Relaxed crystal structures

CdO2 (P42/mnm), relaxed in r2SCAN:
{"group": "P4_2/mnm", "cell": {"a": 4.247, "c": 4.285}, "sites": [["Cd", "2a", 0, 0, 0], ["O", "4f", 0.371, 0.371, 0]]}
